Relaxed structures: P63/mmc NbSe2(0001) on F-43m LuNiSb(110)

10 cells of NbSe2(0001) on 4 of LuNiSb(110), with [1-100] along [001]; the film is strained by +3.2% and +1.1% in the plane and −1.4% along its normal. The learned potential PET-MAD placed the film on the substrate, for up to three pairs of terminations. DFT then relaxed up to 6 Å on each side of the interface, with the rest of the substrate held and the rest of the film rigid, and the same atoms of each slab alone.

The interface (44 Lu, 20 Nb, 44 Ni, 44 Sb and 40 Se atoms), relaxed in r2SCAN+rVV10:
192
Lattice="0 6.1986 0 -17.5323 0 0 0 0 48" pbc="T T F"
Sb -13.15 3.116 7.07
Sb -8.767 3.116 7.07
Sb -4.384 3.116 7.07
Sb -0.001 3.116 7.07
Lu -13.149 0.015 7.157
Lu -8.766 0.015 7.157
Lu -4.383 0.015 7.157
Lu 0 0.015 7.157
Ni -15.34 4.602 7.306
Ni -10.957 4.602 7.306
Ni -6.574 4.602 7.306
Ni -2.191 4.602 7.306
Sb -15.341 0.011 9.346
Sb -10.958 0.011 9.346
Sb -6.575 0.011 9.346
Sb -2.192 0.011 9.346
Lu -15.341 3.095 9.336
Lu -10.958 3.095 9.336
Lu -6.575 3.095 9.336
Lu -2.192 3.095 9.336
Ni -13.15 1.529 9.36
Ni -8.767 1.529 9.36
Ni -4.383 1.529 9.36
Ni 0 1.529 9.36
Sb -13.15 3.094 11.544
Sb -8.767 3.094 11.544
Sb -4.383 3.094 11.544
Sb 0 3.094 11.544
Ni -15.341 4.648 11.539
Ni -10.958 4.648 11.539
Ni -6.575 4.648 11.539
Ni -2.192 4.648 11.539
Lu -13.149 6.194 11.546
Lu -8.766 6.194 11.546
Lu -4.383 6.194 11.546
Lu 0 6.194 11.546
Sb -15.341 0 13.73
Sb -10.958 0 13.73
Sb -6.575 0 13.73
Sb -2.192 0 13.73
Ni -13.149 1.55 13.73
Ni -8.766 1.55 13.73
Ni -4.383 1.55 13.73
Ni 0 1.55 13.73
Lu -15.341 3.099 13.73
Lu -10.958 3.099 13.73
Lu -6.575 3.099 13.73
Lu -2.192 3.099 13.73
Lu -13.149 0 15.921
Lu -8.766 0 15.921
Lu -4.383 0 15.921
Lu 0 0 15.921
Sb -13.149 3.099 15.921
Sb -8.766 3.099 15.921
Sb -4.383 3.099 15.921
Sb 0 3.099 15.921
Ni -15.341 4.649 15.921
Ni -10.958 4.649 15.921
Ni -6.575 4.649 15.921
Ni -2.192 4.649 15.921
Sb -15.341 0 18.113
Sb -10.958 0 18.113
Sb -6.575 0 18.113
Sb -2.192 0 18.113
Ni -13.149 1.55 18.113
Ni -8.766 1.55 18.113
Ni -4.383 1.55 18.113
Ni 0 1.55 18.113
Lu -15.341 3.099 18.113
Lu -10.958 3.099 18.113
Lu -6.575 3.099 18.113
Lu -2.192 3.099 18.113
Lu -13.149 0 20.305
Lu -8.766 0 20.305
Lu -4.383 0 20.305
Lu 0 0 20.305
Sb -13.149 3.099 20.305
Sb -8.766 3.099 20.305
Sb -4.383 3.099 20.305
Sb 0 3.099 20.305
Ni -15.341 4.649 20.305
Ni -10.958 4.649 20.305
Ni -6.575 4.649 20.305
Ni -2.192 4.649 20.305
Sb -15.341 0 22.496
Sb -10.958 0 22.496
Sb -6.575 0 22.496
Sb -2.192 0 22.496
Ni -13.149 1.55 22.496
Ni -8.766 1.55 22.496
Ni -4.383 1.55 22.496
Ni 0 1.55 22.496
Lu -15.341 3.099 22.496
Lu -10.958 3.099 22.496
Lu -6.575 3.099 22.496
Lu -2.192 3.099 22.496
Sb -13.149 3.08 24.635
Sb -8.742 3.088 24.662
Sb -4.383 3.09 24.673
Sb -0.025 3.088 24.662
Ni -15.348 4.645 24.653
Ni -10.95 4.645 24.653
Ni -6.568 4.656 24.69
Ni -2.199 4.656 24.69
Lu -13.149 6.17 24.671
Lu -8.746 6.186 24.712
Lu -0.02 6.186 24.711
Lu -4.383 6.195 24.75
Lu -15.341 3.025 26.748
Lu -10.958 3.025 26.749
Ni -17.523 1.525 26.905
Ni -13.15 1.493 26.859
Ni -8.776 1.524 26.905
Ni -4.383 1.555 26.929
Lu -6.554 3.101 26.867
Lu -2.214 3.101 26.866
Sb -15.327 6.166 26.881
Sb -10.972 6.166 26.881
Sb -6.585 0.028 27.013
Sb -2.181 0.028 27.012
Sb -13.15 3.2 28.735
Sb -17.468 3.244 28.793
Sb -8.832 3.245 28.794
Sb -4.383 3.4 28.899
Ni -15.28 4.592 28.903
Ni -11.021 4.593 28.905
Ni -6.718 4.652 29.039
Ni -2.05 4.655 29.041
Lu -17.36 0.047 29.332
Lu -8.941 0.047 29.333
Lu -13.151 6.196 29.271
Lu -4.379 0.318 29.475
Se -15.041 5.028 31.226
Se -11.264 5.027 31.227
Se -16.755 1.916 31.343
Se -9.552 1.914 31.345
Se -13.153 1.973 31.277
Se -6.06 1.784 31.526
Se -2.716 1.785 31.525
Se -7.621 4.956 31.453
Se -1.155 4.957 31.45
Se -4.389 4.963 31.773
Nb -13.153 6.034 32.835
Nb -14.944 2.938 32.902
Nb -11.363 2.937 32.903
Nb -16.737 6.034 32.969
Nb -9.57 6.035 32.971
Nb -7.86 2.853 33.101
Nb -0.916 2.854 33.099
Nb -4.388 2.824 33.279
Nb -6.136 6.064 33.314
Nb -2.64 6.064 33.312
Se -13.154 1.878 34.484
Se -14.886 5.005 34.497
Se -11.423 5.005 34.498
Se -16.598 1.864 34.611
Se -9.71 1.864 34.613
Se -7.976 4.931 34.713
Se -0.8 4.931 34.711
Se -6.202 1.902 34.87
Se -2.572 1.902 34.869
Se -4.387 4.929 34.899
Se -14.908 0.828 37.708
Se -11.401 0.828 37.708
Se -7.895 0.828 37.708
Se -4.388 0.828 37.708
Se -0.882 0.828 37.708
Se -16.661 3.927 37.708
Se -13.154 3.927 37.708
Se -9.648 3.927 37.708
Se -6.141 3.927 37.708
Se -2.635 3.927 37.708
Nb -14.906 2.888 39.323
Nb -11.399 2.888 39.323
Nb -7.893 2.888 39.323
Nb -4.386 2.888 39.323
Nb -0.88 2.888 39.323
Nb -16.659 5.987 39.323
Nb -13.153 5.987 39.323
Nb -9.646 5.987 39.323
Nb -6.139 5.987 39.323
Nb -2.633 5.987 39.323
Se -14.91 0.833 40.962
Se -11.403 0.833 40.962
Se -7.897 0.833 40.962
Se -4.39 0.833 40.962
Se -0.884 0.833 40.962
Se -16.663 3.933 40.962
Se -13.157 3.933 40.962
Se -9.65 3.933 40.962
Se -6.144 3.933 40.962
Se -2.637 3.933 40.962

The strained slab of P63/mmc NbSe2(0001) alone (20 Nb and 40 Se atoms), relaxed in r2SCAN+rVV10:
60
Lattice="0 6.1986 0 -17.5323 0 0 0 0 23.04" pbc="T T F"
Se -16.667 1.823 6.637
Se -13.162 1.826 6.639
Se -9.654 1.824 6.639
Se -6.149 1.823 6.639
Se -2.642 1.827 6.639
Se -14.914 4.906 6.695
Se -11.409 4.905 6.695
Se -7.902 4.905 6.695
Se -4.394 4.906 6.696
Se -0.889 4.904 6.695
Nb -14.917 2.799 8.312
Nb -11.407 2.798 8.312
Nb -7.901 2.8 8.312
Nb -4.398 2.8 8.312
Nb -0.885 2.798 8.312
Nb -16.669 6.017 8.312
Nb -13.161 6.019 8.312
Nb -9.655 6.017 8.312
Nb -6.149 6.015 8.312
Nb -2.64 6.019 8.313
Se -14.914 4.902 9.914
Se -11.409 4.901 9.914
Se -7.902 4.901 9.915
Se -4.394 4.902 9.914
Se -0.889 4.901 9.915
Se -16.667 1.823 9.97
Se -13.162 1.826 9.969
Se -9.654 1.825 9.969
Se -6.149 1.823 9.969
Se -2.642 1.827 9.968
Se -14.915 0.744 12.982
Se -11.408 0.744 12.982
Se -7.902 0.744 12.982
Se -4.395 0.744 12.982
Se -0.889 0.744 12.982
Se -16.668 3.843 12.982
Se -13.161 3.843 12.982
Se -9.655 3.843 12.982
Se -6.148 3.843 12.982
Se -2.642 3.843 12.982
Nb -14.913 2.804 14.597
Nb -11.406 2.804 14.597
Nb -7.9 2.804 14.597
Nb -4.393 2.804 14.597
Nb -0.887 2.804 14.597
Nb -16.666 5.903 14.597
Nb -13.16 5.903 14.597
Nb -9.653 5.903 14.597
Nb -6.147 5.903 14.597
Nb -2.64 5.903 14.597
Se -14.917 0.75 16.236
Se -11.41 0.75 16.236
Se -7.904 0.75 16.236
Se -4.397 0.75 16.236
Se -0.891 0.75 16.236
Se -16.67 3.849 16.236
Se -13.164 3.849 16.236
Se -9.657 3.849 16.236
Se -6.151 3.849 16.236
Se -2.644 3.849 16.236
